Crystal record: Fr2AsCl5 (I4mm)

The starting structure is a guess, made by putting other elements into another crystal's structure, with its cell estimated from like compounds, by learned potentials and a fit to DFT's volumes.

How was it computed?
We optimised the atoms and lattice with plane-wave r2SCAN in our DFT code, keeping the symmetry. We then ran the hybrid HSE06 (VASP) on the result. For comparison we relaxed it with PBEsol (our DFT code).

Computing times, on virtual CPUs of a shared AMD EPYC server
Method | k-points | One run
r2SCAN (our DFT code) | 5×5×5 | 75 s on 1 CPU
PBEsol (our DFT code) | 5×5×5 | 47 s on 1 CPU
TASK (VASP) | 5×5×5 | not given
r2SCAN+SOC (our DFT code) | 5×5×5 | 91 s on 2 CPUs
HSE06 (VASP) | 3×3×3 | not given
Hartree-Fock (our DFT code) | 3×3×3 | 1.9 min on 2 CPUs
One run is the wall time to compute the 8-atom cell from scratch, at fixed geometry with those k-points, plus any analysis of its bands, orbitals and charges, which differs between methods.

Where are the atoms?
{"space_group": "I4mm (No. 107)", "abc_angstrom": [7.858, 7.858, 9.566], "angles": [90, 90, 90], "sites": [["Cl", "2a", 0, 0, 0.9894], ["Cl", "8c", 0.2746, 0.2746, 0.2496], ["As", "2a", 0, 0, 0.7582], ["Fr", "4b", 0, 0.5, 0.4995]]}

As has 5 Cl at 2.21 to 2.51 Å.

What does the calculation predict?
Property | r2SCAN | HSE06 | PBEsol
Band gap (eV) | 3.50 | 4.19 | 3.09
Formation energy (eV/atom) | −1.567 | n/a | −1.416
Volume per atom (Å³) | 36.92 | n/a | 35.37
Mean static permittivity | 6.7 | n/a | 6.9
Bulk modulus (GPa) | n/a | n/a | 10
Harmonic-mean electron mass (m_e) | n/a | n/a | 1.698

In r2SCAN the gap is indirect; the valence edge is mainly Cl p; the conduction edge is mainly As p and Cl p. Hartree-Fock typically makes a semiconductor's gap 5.9 eV too wide. Hartree-Fock in our DFT code disagrees on the band gap, giving 10.12 eV.

What is known of its stability?
At 0 K, r2SCAN finds no imaginary vibration at the zone centre.